Relaxed structures: Fm-3m RbCl(100) on Fm-3m SrSe(100)

1 cell of RbCl(100) on 1 of SrSe(100), with [01-1] along [011]; the film is strained by −4.6% and −4.6% in the plane and +0.6% along its normal. The learned potential PET-MAD placed the film on the substrate, for up to three pairs of terminations. DFT then relaxed up to 6 Å on each side of the interface, with the rest of the substrate held and the rest of the film rigid, and the same atoms of each slab alone.

The interface (6 Cl, 6 Rb, 6 Se and 6 Sr atoms), relaxed in r2SCAN+rVV10:
24
Lattice="4.4203 0 0 0 4.4203 0 0 0 50.4" pbc="T T F"
Se 0.001 0.004 7.507
Sr 2.212 2.214 7.589
Sr 0.005 0.005 10.627
Se 2.211 2.214 10.652
Se 0 0 13.762
Sr 2.21 2.21 13.762
Sr 0 0 16.888
Se 2.21 2.21 16.888
Sr 2.209 2.203 20.014
Se 4.419 4.413 20.011
Se 2.208 2.196 23.12
Sr 4.418 4.406 23.125
Cl 4.415 4.387 26.23
Rb 2.205 2.176 26.439
Rb 4.403 4.316 29.65
Cl 2.193 2.105 29.708
Rb 2.201 2.09 32.984
Cl 4.411 4.3 32.984
Cl 2.201 2.09 36.281
Rb 4.411 4.3 36.281
Rb 2.208 2.097 39.589
Cl 4.418 4.308 39.598
Cl 2.199 2.095 42.875
Rb 4.409 4.304 42.876

The strained slab of Fm-3m RbCl(100) alone (6 Cl and 6 Rb atoms), relaxed in r2SCAN+rVV10:
12
Lattice="4.4203 0 0 0 4.4203 0 0 0 30.24" pbc="T T F"
Rb 2.206 2.072 6.876
Cl 4.416 4.282 6.88
Cl 2.21 2.066 10.154
Rb 0.001 4.276 10.164
Rb 2.207 2.067 13.472
Cl 4.417 4.277 13.472
Cl 2.207 2.067 16.769
Rb 4.417 4.277 16.769
Rb 2.215 2.074 20.077
Cl 0.004 4.285 20.087
Cl 2.205 2.071 23.363
Rb 4.416 4.281 23.364
